Relaxed surfaces of TaMoCN (Pmm2)

Miller indices refer to the conventional cell with roughly a = 2.9 Å, b = 2.8 Å, c = 5.0 Å. A slab's termination, or an adsorbate's site, needn't be the most stable one. Unless it was free, the lattice is the bulk crystal's, which may come from another functional.

A (100) slab with MoN beyond the crystal's formula (4 C, 5 Mo, 5 N and 4 Ta atoms), relaxed in r2SCAN:
18
Lattice="2.8452 0 0 0 5.0686 0 0 0 26.6479" pbc="T T F"
Mo 0 2.627 7.594
N 1.423 4.075 7.608
Ta 0 0.003 8.888
C 1.423 1.684 8.908
Mo 0 2.535 10.396
N 1.423 4.256 10.39
Ta 0 0.019 11.852
C 1.423 1.712 11.858
Mo 0 2.542 13.324
N 1.423 4.252 13.324
Ta 0 0.019 14.796
C 1.423 1.712 14.79
Mo 0 2.535 16.252
N 1.423 4.256 16.258
C 1.423 1.684 17.739
Ta 0 0.003 17.76
N 1.423 4.075 19.04
Mo 0 2.627 19.054

A (100) slab (10 C, 10 Mo, 10 N and 10 Ta atoms), relaxed in r2SCAN:
40
Lattice="2.8452 0 0 0 10.1371 0 0 0 29.5849" pbc="T T F"
Ta 0 0.082 7.569
C 1.423 1.564 7.668
Mo 0 2.545 8.938
Mo 0 7.684 9
N 1.423 9.317 8.987
N 1.423 4.099 9.052
Ta 0 5.04 10.308
C 1.423 6.771 10.328
Ta 0 0.009 10.434
C 1.423 1.699 10.423
N 1.423 4.262 11.836
Mo 0 2.541 11.862
Mo 0 7.594 11.855
N 1.423 9.303 11.891
Ta 0 0.011 13.346
C 1.423 1.705 13.336
Ta 0 5.084 13.302
C 1.423 6.776 13.313
Mo 0 2.536 14.79
N 1.423 4.249 14.775
Mo 0 7.604 14.794
N 1.423 9.317 14.81
Ta 0 5.08 16.239
C 1.423 6.773 16.249
Ta 0 0.016 16.283
C 1.423 1.707 16.272
Mo 0 2.525 17.73
N 1.423 4.235 17.694
Mo 0 7.61 17.723
N 1.423 9.331 17.749
Ta 0 5.077 19.151
C 1.423 6.767 19.162
C 1.423 1.703 19.257
Ta 0 10.108 19.277
N 1.423 9.167 20.533
Mo 0 2.615 20.585
N 1.423 4.248 20.598
Mo 0 7.614 20.647
C 1.423 6.632 21.917
Ta 0 5.15 22.016
